Relaxed structures from a DFT study of these cases:
- MoCl5 adsorbed on a full inhibitor layer of methanethiol (bound by MeSH + OH* → CH3S* + H2O; 4.5 per nm²) on amorphous Al2O3 with 7.2 OH per nm²
- the reaction [CH3S]* + MoCl5 → Cl* + [CH3S]MoCl4 at a full inhibitor layer of methanethiol (bound by MeSH + OH* → CH3S* + H2O; 4.5 per nm²) on amorphous Al2O3 with 7.2 OH per nm²
- the reaction MoCl5 → MoCl4* + Cl* at a full inhibitor layer of methanethiol (bound by MeSH + OH* → CH3S* + H2O; 4.5 per nm²) on amorphous Al2O3 with 7.2 OH per nm²
- the reaction O-H* + MoCl5 → O-MoCl4* + HCl at a full inhibitor layer of methanethiol (bound by MeSH + OH* → CH3S* + H2O; 4.5 per nm²) on amorphous Al2O3 with 7.2 OH per nm²
- MoCl5 adsorbed on a full inhibitor layer of methanethiol (bound by MeSH + OH* → CH3S* + H2O; 4.5 per nm²), less one molecule per cell, on amorphous Al2O3 with 7.2 OH per nm²
- the reaction [CH3S]* + MoCl5 → Cl* + [CH3S]MoCl4 at a full inhibitor layer of methanethiol (bound by MeSH + OH* → CH3S* + H2O; 4.5 per nm²), less one molecule per cell, on amorphous Al2O3 with 7.2 OH per nm²
- the reaction O-H* + MoCl5 → O-MoCl4* + HCl at a full inhibitor layer of methanethiol (bound by MeSH + OH* → CH3S* + H2O; 4.5 per nm²), less one molecule per cell, on amorphous Al2O3 with 7.2 OH per nm²

They can include metastable forms and reference structures, such as a clean host or a free molecule. Learned potentials proposed many of the starting structures, and made any amorphous part.

A slab (Al36C5Cl5H24MoO56S5, net moment 1 μB), relaxed in r2SCAN+rVV10 with the first 52 atoms held:
132
Lattice="10.3634 0 0 -0.0736 10.699 0 0 0 27.5" pbc="T T F"
H 0.559 4.656 6
H 9.607 0.713 6.199
H 5.632 10.403 6.731
O 0.467 5.129 6.829
O 9.748 10.666 6.761
H 9.216 6.821 7.071
O 5.081 10.394 7.52
H 5.85 3.325 7.611
H 1.074 0.032 7.696
O 8.667 6.339 7.703
O 9.895 2.857 7.856
O 7.309 9.059 7.923
O 7.394 1.112 8.008
O 5.21 2.731 8.013
O 2.407 3.369 8.13
Al 9.449 4.684 8.081
Al 1.776 5.05 8.104
O 2.843 6.349 8.106
Al 8.641 10.293 8.097
O 1.708 0.529 8.281
Al 1.059 2.227 8.485
Al 5.694 1.061 8.626
O 7.882 4.029 8.639
O 9.609 8.793 8.656
Al 8.473 2.212 8.85
Al 5.698 9.097 8.78
Al 8.071 7.672 8.858
O 3.776 9.044 9.201
Al 3.864 3.176 9.336
O 0.419 4.942 9.326
O 9.387 0.712 9.424
Al 3.141 7.388 9.432
O 4.031 1.361 9.509
O 6.329 7.542 9.528
Al 2.936 10.63 9.5
O 5.972 10.427 9.972
Al 6.879 4.149 10.114
O 0.801 2.328 10.245
O 5.134 4.168 10.174
Al 10.305 8.272 10.16
O 1.593 7.613 10.329
O 9.011 7.104 10.36
O 7.605 2.534 10.503
O 2.728 4.054 10.619
Al 0.226 0.58 10.739
O 4.096 6.629 10.674
Al 0.954 4.024 10.781
O 1.936 10.629 10.955
O 7.274 5.504 11.122
Al 5.875 6.843 11.183
O 9.971 9.604 11.252
Al 4.009 4.947 11.604
Al 5.886 10.139 11.646
Al 8.896 5.913 11.682
O 10.027 4.498 11.919
Al 8.063 1.866 12.078
Al 1.973 7.246 12.068
O 6.427 8.498 12.142
O 9.756 1.287 12.252
O 6.846 0.676 12.532
O 2.446 5.636 12.562
O 5.244 5.962 12.637
O 4.437 10.545 12.637
O 0.304 7.43 12.699
Al 2.584 10.396 12.675
O 4.542 3.586 12.754
Al 10.074 9.082 12.901
O 2.815 8.522 12.992
O 7.739 3.199 13.185
O 2.35 1.391 13.367
O 8.573 5.928 13.42
O 0.914 10.154 13.526
Al 0.452 1.158 13.74
Al 3.534 2.606 13.834
Al 6.075 3.493 13.752
Al 9.421 4.315 13.79
Al 7.016 8.556 13.881
Al 5.6 0.435 14.001
O 8.792 8.561 13.987
O 0.221 2.883 14.333
Al 2.149 5.323 14.297
Al 5.16 6.204 14.358
O 5.176 2.048 14.496
Al 9.691 6.907 14.466
H 1.175 3.249 14.603
O 0.424 5.469 14.56
O 2.551 3.707 14.737
O 6.828 10.162 14.728
O 5.934 7.64 14.802
Al 2.982 8.209 14.752
O 3.428 6.483 14.884
O 6.099 4.798 14.968
O 9.615 0.793 15.085
O 8.627 3.979 15.447
S 4.044 9.962 15.738
S 0.949 8.238 15.827
Al 8.169 10.621 15.785
Al 9.354 2.434 15.911
H 1.867 0.206 15.972
O 8.571 6.582 15.956
Al 7.481 5.155 16.113
H 3.165 1.375 16.389
C 2.828 0.342 16.461
O 7.836 1.527 16.509
H 8.376 7.391 16.498
H 7.045 1.876 16.952
H 1.142 6.102 16.984
C 1.322 7.145 17.242
H 2.732 0.085 17.514
Cl 5.845 6.281 17.521
H 2.361 7.273 17.543
S 8.5 9.224 17.489
Cl 5.252 2.848 17.608
S 0.359 2.838 17.651
H 6.075 9.44 17.714
H 0.667 7.449 18.056
H 0.268 0.493 18.307
S 7.939 4.282 18.405
C 6.931 9.561 18.377
H 9.953 5.48 18.598
C 0.072 1.448 18.792
H 6.951 10.568 18.794
H 8.55 6.565 18.876
H 9.404 1.457 19.142
C 8.989 5.59 19.085
H 6.853 8.836 19.185
Mo 5.715 4.44 19.319
Cl 3.536 5.126 19.303
H 0.743 1.578 19.638
H 9.081 5.439 20.157
Cl 5.736 2.767 20.846
Cl 6.369 5.963 20.914

A slab (Al36C5Cl5H24MoO56S5, net moment 1 μB), relaxed in r2SCAN+rVV10 with the first 52 atoms held:
132
Lattice="10.3634 0 0 -0.0736 10.699 0 0 0 27.5" pbc="T T F"
H 0.559 4.656 6
H 9.607 0.713 6.199
H 5.632 10.403 6.731
O 0.467 5.129 6.829
O 9.748 10.666 6.761
H 9.216 6.821 7.071
O 5.081 10.394 7.52
H 5.85 3.325 7.611
H 1.074 0.032 7.696
O 8.667 6.339 7.703
O 9.895 2.857 7.856
O 7.309 9.059 7.923
O 7.394 1.112 8.008
O 5.21 2.731 8.013
O 2.407 3.369 8.13
Al 9.449 4.684 8.081
Al 1.776 5.05 8.104
O 2.843 6.349 8.106
Al 8.641 10.293 8.097
O 1.708 0.529 8.281
Al 1.059 2.227 8.485
Al 5.694 1.061 8.626
O 7.882 4.029 8.639
O 9.609 8.793 8.656
Al 8.473 2.212 8.85
Al 5.698 9.097 8.78
Al 8.071 7.672 8.858
O 3.776 9.044 9.201
Al 3.864 3.176 9.336
O 0.419 4.942 9.326
O 9.387 0.712 9.424
Al 3.141 7.388 9.432
O 4.031 1.361 9.509
O 6.329 7.542 9.528
Al 2.936 10.63 9.5
O 5.972 10.427 9.972
Al 6.879 4.149 10.114
O 0.801 2.328 10.245
O 5.134 4.168 10.174
Al 10.305 8.272 10.16
O 1.593 7.613 10.329
O 9.011 7.104 10.36
O 7.605 2.534 10.503
O 2.728 4.054 10.619
Al 0.226 0.58 10.739
O 4.096 6.629 10.674
Al 0.954 4.024 10.781
O 1.936 10.629 10.955
O 7.274 5.504 11.122
Al 5.875 6.843 11.183
O 9.971 9.604 11.252
Al 4.009 4.947 11.604
Al 8.892 5.907 11.683
Al 5.887 10.136 11.651
O 10.032 4.499 11.917
Al 8.061 1.866 12.084
Al 1.978 7.248 12.065
O 6.403 8.491 12.171
O 9.755 1.286 12.252
O 6.851 0.667 12.54
O 2.458 5.641 12.562
O 5.242 5.972 12.638
O 4.437 10.548 12.633
O 4.546 3.586 12.743
O 0.308 7.435 12.702
Al 2.586 10.402 12.676
Al 10.074 9.096 12.899
O 2.808 8.526 12.992
O 7.732 3.198 13.191
O 2.35 1.396 13.357
O 8.582 5.905 13.428
O 0.918 10.157 13.532
Al 0.45 1.159 13.747
Al 6.067 3.483 13.749
Al 3.537 2.604 13.825
Al 9.468 4.306 13.789
Al 7.02 8.548 13.909
Al 5.595 0.433 14.007
O 8.789 8.561 13.954
O 0.247 2.885 14.318
Al 2.17 5.326 14.298
Al 5.15 6.219 14.351
Al 9.726 6.922 14.424
O 5.173 2.049 14.49
O 0.448 5.474 14.54
H 1.191 3.245 14.598
O 2.581 3.718 14.733
O 6.811 10.154 14.748
Al 2.927 8.23 14.76
O 3.43 6.516 14.883
O 6.045 7.554 14.881
O 6.065 4.799 14.966
O 9.609 0.801 15.087
O 8.668 3.976 15.453
S 4.001 9.979 15.717
S 0.909 8.246 15.833
Al 8.154 10.648 15.806
Al 7.535 5.209 15.922
O 8.631 6.617 15.905
H 1.8 0.152 15.97
Al 9.386 2.435 15.965
H 3.062 1.392 16.29
C 2.767 0.353 16.422
O 7.855 1.552 16.531
H 8.443 7.427 16.457
H 1.01 6.099 16.99
H 7.094 1.835 17.075
C 1.188 7.139 17.26
H 2.718 0.153 17.49
H 6.048 8.902 17.51
S 8.467 9.2 17.474
S 0.433 2.841 17.634
H 2.204 7.268 17.627
Cl 3.745 4.875 17.832
Cl 5.231 2.054 17.875
H 0.484 7.447 18.03
S 6.828 5.361 18.085
C 6.792 9.258 18.219
H 0.312 0.478 18.256
H 6.555 10.272 18.54
H 8.847 6.483 18.662
C 0.166 1.429 18.765
H 9.01 4.721 18.937
C 8.355 5.588 19.038
H 6.807 8.602 19.087
H 9.524 1.453 19.181
Mo 5.139 3.935 19.375
H 0.893 1.523 19.569
H 8.067 5.735 20.076
Cl 6.982 3 20.361
Cl 3.55 2.819 20.574
Cl 5.049 5.702 20.845

A slab (Al36C5Cl5H24MoO56S5, net moment 1 μB), relaxed in r2SCAN+rVV10 with the first 52 atoms held:
132
Lattice="10.3634 0 0 -0.0736 10.699 0 0 0 27.5" pbc="T T F"
H 0.559 4.656 6
H 9.607 0.713 6.199
H 5.632 10.403 6.731
O 0.467 5.129 6.829
O 9.748 10.666 6.761
H 9.216 6.821 7.071
O 5.081 10.394 7.52
H 5.85 3.325 7.611
H 1.074 0.032 7.696
O 8.667 6.339 7.703
O 9.895 2.857 7.856
O 7.309 9.059 7.923
O 7.394 1.112 8.008
O 5.21 2.731 8.013
O 2.407 3.369 8.13
Al 9.449 4.684 8.081
Al 1.776 5.05 8.104
O 2.843 6.349 8.106
Al 8.641 10.293 8.097
O 1.708 0.529 8.281
Al 1.059 2.227 8.485
Al 5.694 1.061 8.626
O 7.882 4.029 8.639
O 9.609 8.793 8.656
Al 8.473 2.212 8.85
Al 5.698 9.097 8.78
Al 8.071 7.672 8.858
O 3.776 9.044 9.201
Al 3.864 3.176 9.336
O 0.419 4.942 9.326
O 9.387 0.712 9.424
Al 3.141 7.388 9.432
O 4.031 1.361 9.509
O 6.329 7.542 9.528
Al 2.936 10.63 9.5
O 5.972 10.427 9.972
Al 6.879 4.149 10.114
O 0.801 2.328 10.245
O 5.134 4.168 10.174
Al 10.305 8.272 10.16
O 1.593 7.613 10.329
O 9.011 7.104 10.36
O 7.605 2.534 10.503
O 2.728 4.054 10.619
Al 0.226 0.58 10.739
O 4.096 6.629 10.674
Al 0.954 4.024 10.781
O 1.936 10.629 10.955
O 7.274 5.504 11.122
Al 5.875 6.843 11.183
O 9.971 9.604 11.252
Al 4.009 4.947 11.604
Al 5.882 10.138 11.648
Al 8.892 5.915 11.687
O 10.031 4.5 11.918
Al 8.054 1.866 12.083
Al 1.969 7.246 12.067
O 9.751 1.291 12.244
O 6.411 8.498 12.159
O 6.844 0.668 12.54
O 2.446 5.635 12.555
O 5.243 5.964 12.639
O 4.432 10.543 12.636
O 0.297 7.429 12.695
Al 2.581 10.392 12.678
O 4.538 3.585 12.751
Al 10.068 9.086 12.9
O 2.8 8.52 13.001
O 7.717 3.202 13.178
O 2.35 1.386 13.361
O 8.577 5.91 13.43
O 0.908 10.154 13.533
Al 0.442 1.157 13.733
Al 3.534 2.598 13.827
Al 6.064 3.495 13.75
Al 9.471 4.309 13.776
Al 7.015 8.566 13.9
Al 5.591 0.435 14.008
O 8.786 8.558 13.973
O 0.259 2.878 14.319
Al 2.158 5.324 14.291
Al 5.153 6.224 14.356
O 5.17 2.052 14.504
O 0.435 5.474 14.544
Al 9.697 6.917 14.453
H 1.219 3.241 14.582
O 2.563 3.709 14.728
O 5.992 7.606 14.841
Al 2.935 8.209 14.769
O 6.818 10.172 14.753
O 3.423 6.493 14.87
O 9.565 0.814 15.045
O 6.082 4.812 14.976
O 8.679 3.958 15.416
S 4.028 9.951 15.721
S 0.908 8.219 15.845
Al 8.153 10.657 15.811
H 1.86 0.226 15.944
Al 9.422 2.438 15.936
O 8.558 6.598 15.944
Al 7.537 5.135 15.979
H 3.164 1.344 16.446
C 2.809 0.315 16.464
H 8.365 7.399 16.5
O 7.866 1.571 16.559
H 1.072 6.044 16.952
H 7.273 1.895 17.243
C 1.184 7.085 17.253
Cl 4.484 3.518 17.427
H 2.671 0.012 17.5
S 8.504 9.245 17.5
S 0.538 2.745 17.567
H 2.178 7.253 17.662
H 6.082 9.54 17.734
Cl 4.809 6.809 17.791
H 0.433 7.336 18
S 7.255 4.487 18.177
C 6.942 9.587 18.401
H 9.543 5.048 18.516
H 9.964 0.861 18.807
H 8.485 6.443 18.933
H 7.003 10.56 18.887
C 10.122 1.921 19.003
C 8.617 5.364 19.001
Mo 4.906 4.922 19.195
H 6.829 8.818 19.164
H 9.172 2.391 19.259
H 0.444 2.033 19.842
Cl 2.722 5.154 19.785
H 8.622 5.055 20.044
Cl 5.23 3.095 20.59
Cl 6.031 6.205 20.712

A slab (Al36C5H24O56S5), relaxed in r2SCAN+rVV10 with the first 52 atoms held:
126
Lattice="10.3634 0 0 -0.0736 10.699 0 0 0 27.5" pbc="T T F"
H 0.559 4.656 6
H 9.607 0.713 6.199
H 5.632 10.403 6.731
O 0.467 5.129 6.829
O 9.748 10.666 6.761
H 9.216 6.821 7.071
O 5.081 10.394 7.52
H 5.85 3.325 7.611
H 1.074 0.032 7.696
O 8.667 6.339 7.703
O 9.895 2.857 7.856
O 7.309 9.059 7.923
O 7.394 1.112 8.008
O 5.21 2.731 8.013
O 2.407 3.369 8.13
Al 9.449 4.684 8.081
Al 1.776 5.05 8.104
O 2.843 6.349 8.106
Al 8.641 10.293 8.097
O 1.708 0.529 8.281
Al 1.059 2.227 8.485
Al 5.694 1.061 8.626
O 7.882 4.029 8.639
O 9.609 8.793 8.656
Al 8.473 2.212 8.85
Al 5.698 9.097 8.78
Al 8.071 7.672 8.858
O 3.776 9.044 9.201
Al 3.864 3.176 9.336
O 0.419 4.942 9.326
O 9.387 0.712 9.424
Al 3.141 7.388 9.432
O 4.031 1.361 9.509
O 6.329 7.542 9.528
Al 2.936 10.63 9.5
O 5.972 10.427 9.972
Al 6.879 4.149 10.114
O 0.801 2.328 10.245
O 5.134 4.168 10.174
Al 10.305 8.272 10.16
O 1.593 7.613 10.329
O 9.011 7.104 10.36
O 7.605 2.534 10.503
O 2.728 4.054 10.619
Al 0.226 0.58 10.739
O 4.096 6.629 10.674
Al 0.954 4.024 10.781
O 1.936 10.629 10.955
O 7.274 5.504 11.122
Al 5.875 6.843 11.183
O 9.971 9.604 11.252
Al 4.009 4.947 11.604
Al 5.882 10.136 11.65
Al 8.893 5.908 11.68
O 10.033 4.495 11.917
Al 8.056 1.867 12.083
Al 1.974 7.249 12.068
O 9.753 1.29 12.248
O 6.404 8.496 12.168
O 6.846 0.668 12.54
O 2.458 5.641 12.564
O 5.243 5.97 12.637
O 4.433 10.551 12.637
O 4.54 3.583 12.747
O 0.308 7.436 12.701
Al 2.58 10.4 12.68
Al 10.068 9.09 12.901
O 2.805 8.525 13.001
O 7.722 3.201 13.177
O 2.349 1.392 13.367
O 8.581 5.912 13.416
O 0.908 10.157 13.54
Al 0.435 1.156 13.744
Al 6.067 3.498 13.749
Al 3.535 2.604 13.83
Al 9.463 4.312 13.781
Al 7.013 8.56 13.911
Al 5.596 0.444 14.001
O 8.782 8.556 13.96
O 0.261 2.877 14.337
Al 2.167 5.326 14.298
Al 5.16 6.222 14.352
Al 9.701 6.914 14.438
O 5.171 2.055 14.509
O 0.443 5.475 14.535
H 1.213 3.243 14.599
O 2.579 3.716 14.748
Al 2.936 8.215 14.767
O 6.807 10.171 14.757
O 3.433 6.5 14.893
O 5.989 7.605 14.869
O 6.072 4.808 14.964
O 9.556 0.816 15.061
O 8.676 3.971 15.416
S 4.016 9.964 15.725
Al 8.126 10.681 15.824
H 1.858 0.265 15.946
Al 9.408 2.453 15.94
O 8.588 6.594 15.915
S 0.917 8.22 15.853
Al 7.525 5.141 16.012
H 3.174 1.367 16.448
C 2.807 0.342 16.467
O 7.835 1.604 16.544
H 8.442 7.388 16.487
H 1.018 6.027 16.926
H 7.225 1.999 17.175
C 1.187 7.056 17.24
H 6.089 8.711 17.366
H 2.658 0.041 17.501
S 8.465 9.236 17.492
S 0.464 2.704 17.631
H 2.198 7.176 17.627
H 0.465 7.323 18.009
S 6.834 4.784 18.08
C 6.746 9.131 18.124
H 6.384 10.113 18.431
H 9.227 4.913 18.601
H 9.665 0.938 18.862
H 8.393 6.45 18.939
C 9.87 1.995 19.024
C 8.316 5.364 18.994
H 6.765 8.476 18.993
H 8.933 2.532 19.168
H 0.116 2.107 19.919
H 8.193 5.072 20.036

A slab (Al36C5H24O56S5), relaxed in r2SCAN+rVV10 with the first 52 atoms held:
126
Lattice="10.3634 0 0 -0.0736 10.699 0 0 0 27.5" pbc="T T F"
H 0.559 4.656 6
H 9.607 0.713 6.199
H 5.632 10.403 6.731
O 0.467 5.129 6.829
O 9.748 10.666 6.761
H 9.216 6.821 7.071
O 5.081 10.394 7.52
H 5.85 3.325 7.611
H 1.074 0.032 7.696
O 8.667 6.339 7.703
O 9.895 2.857 7.856
O 7.309 9.059 7.923
O 7.394 1.112 8.008
O 5.21 2.731 8.013
O 2.407 3.369 8.13
Al 9.449 4.684 8.081
Al 1.776 5.05 8.104
O 2.843 6.349 8.106
Al 8.641 10.293 8.097
O 1.708 0.529 8.281
Al 1.059 2.227 8.485
Al 5.694 1.061 8.626
O 7.882 4.029 8.639
O 9.609 8.793 8.656
Al 8.473 2.212 8.85
Al 5.698 9.097 8.78
Al 8.071 7.672 8.858
O 3.776 9.044 9.201
Al 3.864 3.176 9.336
O 0.419 4.942 9.326
O 9.387 0.712 9.424
Al 3.141 7.388 9.432
O 4.031 1.361 9.509
O 6.329 7.542 9.528
Al 2.936 10.63 9.5
O 5.972 10.427 9.972
Al 6.879 4.149 10.114
O 0.801 2.328 10.245
O 5.134 4.168 10.174
Al 10.305 8.272 10.16
O 1.593 7.613 10.329
O 9.011 7.104 10.36
O 7.605 2.534 10.503
O 2.728 4.054 10.619
Al 0.226 0.58 10.739
O 4.096 6.629 10.674
Al 0.954 4.024 10.781
O 1.936 10.629 10.955
O 7.274 5.504 11.122
Al 5.875 6.843 11.183
O 9.971 9.604 11.252
Al 4.009 4.947 11.604
Al 5.882 10.136 11.649
Al 8.893 5.909 11.68
O 10.032 4.495 11.917
Al 8.056 1.867 12.083
Al 1.974 7.248 12.068
O 9.752 1.29 12.248
O 6.404 8.496 12.168
O 6.846 0.667 12.54
O 2.458 5.641 12.564
O 5.243 5.969 12.637
O 4.433 10.551 12.638
O 4.54 3.583 12.747
O 0.307 7.436 12.7
Al 2.58 10.4 12.68
Al 10.068 9.089 12.901
O 2.805 8.525 13.001
O 7.721 3.201 13.176
O 2.349 1.392 13.367
O 8.58 5.912 13.416
O 0.908 10.157 13.54
Al 0.435 1.156 13.744
Al 6.067 3.499 13.749
Al 3.535 2.604 13.83
Al 9.462 4.313 13.781
Al 7.013 8.561 13.911
Al 5.597 0.445 13.999
O 8.782 8.556 13.96
O 0.26 2.877 14.336
Al 2.166 5.325 14.298
Al 5.16 6.222 14.352
Al 9.7 6.914 14.438
O 5.171 2.055 14.509
O 0.442 5.474 14.534
H 1.211 3.242 14.599
O 2.579 3.716 14.748
Al 2.936 8.214 14.767
O 6.806 10.171 14.759
O 3.433 6.499 14.893
O 5.987 7.606 14.868
O 6.072 4.809 14.964
O 9.557 0.816 15.063
O 8.675 3.971 15.416
S 4.014 9.963 15.725
Al 8.126 10.681 15.825
H 1.857 0.267 15.943
Al 9.408 2.453 15.94
O 8.587 6.593 15.915
S 0.917 8.217 15.854
Al 7.525 5.14 16.011
C 2.804 0.34 16.468
H 3.173 1.364 16.455
O 7.836 1.603 16.547
H 8.44 7.388 16.487
H 1.015 6.021 16.921
H 7.223 2 17.174
C 1.188 7.049 17.237
H 6.082 8.744 17.366
H 2.651 0.034 17.499
S 8.466 9.234 17.491
S 0.464 2.707 17.631
H 2.2 7.164 17.62
H 0.469 7.315 18.01
S 6.833 4.786 18.08
C 6.75 9.136 18.13
H 6.405 10.113 18.465
H 9.225 4.911 18.608
H 9.666 0.937 18.858
H 8.394 6.453 18.932
C 9.874 1.993 19.024
C 8.313 5.368 18.995
H 6.764 8.457 18.981
H 8.939 2.532 19.175
H 0.124 2.1 19.917
H 8.186 5.085 20.038

A slab (Al36C5Cl5H24MoO56S5, net moment 1 μB), relaxed in r2SCAN+rVV10 with the first 52 atoms held:
132
Lattice="10.3634 0 0 -0.0736 10.699 0 0 0 27.5" pbc="T T F"
H 0.559 4.656 6
H 9.607 0.713 6.199
H 5.632 10.403 6.731
O 0.467 5.129 6.829
O 9.748 10.666 6.761
H 9.216 6.821 7.071
O 5.081 10.394 7.52
H 5.85 3.325 7.611
H 1.074 0.032 7.696
O 8.667 6.339 7.703
O 9.895 2.857 7.856
O 7.309 9.059 7.923
O 7.394 1.112 8.008
O 5.21 2.731 8.013
O 2.407 3.369 8.13
Al 9.449 4.684 8.081
Al 1.776 5.05 8.104
O 2.843 6.349 8.106
Al 8.641 10.293 8.097
O 1.708 0.529 8.281
Al 1.059 2.227 8.485
Al 5.694 1.061 8.626
O 7.882 4.029 8.639
O 9.609 8.793 8.656
Al 8.473 2.212 8.85
Al 5.698 9.097 8.78
Al 8.071 7.672 8.858
O 3.776 9.044 9.201
Al 3.864 3.176 9.336
O 0.419 4.942 9.326
O 9.387 0.712 9.424
Al 3.141 7.388 9.432
O 4.031 1.361 9.509
O 6.329 7.542 9.528
Al 2.936 10.63 9.5
O 5.972 10.427 9.972
Al 6.879 4.149 10.114
O 0.801 2.328 10.245
O 5.134 4.168 10.174
Al 10.305 8.272 10.16
O 1.593 7.613 10.329
O 9.011 7.104 10.36
O 7.605 2.534 10.503
O 2.728 4.054 10.619
Al 0.226 0.58 10.739
O 4.096 6.629 10.674
Al 0.954 4.024 10.781
O 1.936 10.629 10.955
O 7.274 5.504 11.122
Al 5.875 6.843 11.183
O 9.971 9.604 11.252
Al 4.009 4.947 11.604
Al 5.991 10.042 11.63
Al 8.882 5.898 11.673
O 10.022 4.53 11.867
Al 8.161 1.836 12.043
Al 1.977 7.315 12.057
O 9.85 1.288 12.237
O 6.425 8.356 12.177
O 7.097 0.489 12.487
O 2.413 5.725 12.474
O 5.277 5.775 12.567
O 4.564 10.486 12.615
Al 2.663 10.465 12.706
O 0.336 7.531 12.762
O 2.84 8.587 12.942
Al 10.137 9.183 12.903
O 8.038 3.139 13.195
O 8.676 5.99 13.439
O 2.536 1.418 13.501
O 0.958 10.256 13.53
O 3.636 4.095 13.738
Al 9.537 4.283 13.747
Al 0.501 1.238 13.779
Al 5.819 0.394 13.886
O 5.469 2.103 13.916
Al 7.061 8.287 13.882
O 0.478 3.001 14.047
O 8.84 8.79 14.036
Al 3.762 2.456 14.217
Al 2.342 5.232 14.242
Al 5.166 5.812 14.301
O 0.58 5.415 14.43
Al 9.974 6.884 14.414
Al 6.896 3.11 14.542
Al 3.044 8.2 14.674
O 6.772 9.883 14.674
O 3.57 6.53 14.804
O 6.428 6.997 14.819
H 0.865 3.239 14.904
O 9.453 0.94 14.984
O 6.154 4.576 15.068
Al 8.428 10.185 15.287
O 8.635 3.939 15.438
S 3.999 10.039 15.47
S 1.045 8.367 15.735
O 7.212 1.777 15.764
Al 7.507 5.579 15.835
O 8.947 6.675 15.905
O 2.242 4.512 16.102
Al 8.979 2.312 16.293
H 6.63 1.779 16.543
Cl 4.142 2.467 16.456
H 8.816 7.464 16.492
Cl 0.908 1.934 16.82
H 6.238 9.071 17.183
H 2.248 7.018 17.35
C 1.273 7.494 17.313
S 8.642 9.39 17.339
C 3.635 10.045 17.258
H 0.501 6.74 17.41
H 2.603 10.358 17.404
H 4.372 0.061 17.735
Mo 2.323 3.837 17.721
H 3.812 9.051 17.664
S 6.669 5.548 17.874
C 6.923 9.42 17.953
H 1.181 8.227 18.111
H 6.687 10.435 18.273
S 8.277 2.292 18.425
Cl 3.627 5.376 18.743
H 8.657 6.729 18.701
Cl 0.477 4.61 18.778
H 6.874 8.742 18.802
H 9.82 0.518 19.07
C 7.891 6.071 19.11
Cl 2.879 2.231 19.334
C 9.483 1.457 19.502
H 8.359 5.185 19.534
H 10.333 2.107 19.698
H 7.358 6.599 19.901
H 8.965 1.257 20.439

A slab (Al36C5H24O56S5), relaxed in r2SCAN+rVV10 with the first 52 atoms held:
126
Lattice="10.3634 0 0 -0.0736 10.699 0 0 0 27.5" pbc="T T F"
H 0.559 4.656 6
H 9.607 0.713 6.199
H 5.632 10.403 6.731
O 0.467 5.129 6.829
O 9.748 10.666 6.761
H 9.216 6.821 7.071
O 5.081 10.394 7.52
H 5.85 3.325 7.611
H 1.074 0.032 7.696
O 8.667 6.339 7.703
O 9.895 2.857 7.856
O 7.309 9.059 7.923
O 7.394 1.112 8.008
O 5.21 2.731 8.013
O 2.407 3.369 8.13
Al 9.449 4.684 8.081
Al 1.776 5.05 8.104
O 2.843 6.349 8.106
Al 8.641 10.293 8.097
O 1.708 0.529 8.281
Al 1.059 2.227 8.485
Al 5.694 1.061 8.626
O 7.882 4.029 8.639
O 9.609 8.793 8.656
Al 8.473 2.212 8.85
Al 5.698 9.097 8.78
Al 8.071 7.672 8.858
O 3.776 9.044 9.201
Al 3.864 3.176 9.336
O 0.419 4.942 9.326
O 9.387 0.712 9.424
Al 3.141 7.388 9.432
O 4.031 1.361 9.509
O 6.329 7.542 9.528
Al 2.936 10.63 9.5
O 5.972 10.427 9.972
Al 6.879 4.149 10.114
O 0.801 2.328 10.245
O 5.134 4.168 10.174
Al 10.305 8.272 10.16
O 1.593 7.613 10.329
O 9.011 7.104 10.36
O 7.605 2.534 10.503
O 2.728 4.054 10.619
Al 0.226 0.58 10.739
O 4.096 6.629 10.674
Al 0.954 4.024 10.781
O 1.936 10.629 10.955
O 7.274 5.504 11.122
Al 5.875 6.843 11.183
O 9.971 9.604 11.252
Al 4.009 4.947 11.604
Al 5.882 10.136 11.649
Al 8.893 5.91 11.68
O 10.031 4.496 11.914
Al 8.058 1.866 12.082
Al 1.973 7.248 12.068
O 6.407 8.498 12.169
O 9.75 1.284 12.253
O 6.846 0.668 12.538
O 2.458 5.642 12.562
O 5.242 5.969 12.637
O 4.434 10.551 12.639
O 4.542 3.58 12.742
O 0.306 7.434 12.7
Al 2.58 10.398 12.681
Al 10.067 9.087 12.901
O 2.804 8.525 13.002
O 7.724 3.2 13.178
O 2.351 1.387 13.371
O 8.58 5.91 13.416
O 0.907 10.153 13.541
Al 0.438 1.153 13.748
Al 6.067 3.502 13.745
Al 3.536 2.604 13.828
Al 9.46 4.31 13.778
Al 7.013 8.566 13.913
Al 5.6 0.448 13.998
O 8.782 8.554 13.962
O 0.256 2.879 14.315
Al 2.166 5.325 14.296
Al 5.16 6.225 14.352
Al 9.696 6.911 14.442
O 5.174 2.058 14.508
O 0.442 5.474 14.537
H 1.204 3.24 14.586
O 2.581 3.717 14.739
Al 2.934 8.215 14.768
O 6.813 10.18 14.761
O 3.432 6.5 14.893
O 5.979 7.615 14.866
O 6.076 4.811 14.958
O 9.578 0.811 15.091
O 8.683 3.967 15.42
S 4.013 9.965 15.725
Al 8.128 10.682 15.837
Al 9.42 2.455 15.949
O 8.583 6.585 15.918
S 0.915 8.219 15.857
H 1.855 0.258 15.963
Al 7.524 5.131 16.015
H 3.169 1.376 16.43
C 2.811 0.349 16.469
H 8.435 7.382 16.49
O 7.86 1.602 16.575
H 1.036 6.024 16.925
H 7.232 2.025 17.171
C 1.189 7.054 17.243
H 6.07 8.662 17.328
H 2.683 0.06 17.51
S 8.437 9.211 17.491
S 0.517 2.788 17.588
H 2.195 7.185 17.637
H 0.457 7.307 18.008
S 6.779 4.752 18.058
C 6.712 9.081 18.1
H 6.336 10.055 18.411
H 0.061 0.564 18.502
H 9.134 4.764 18.733
C -0.006 1.588 18.866
C 8.229 5.283 19.048
H 8.374 6.36 18.962
H 6.729 8.417 18.962
H 9.336 1.778 19.196
H 0.666 1.711 19.713
H 8.018 5.04 20.087
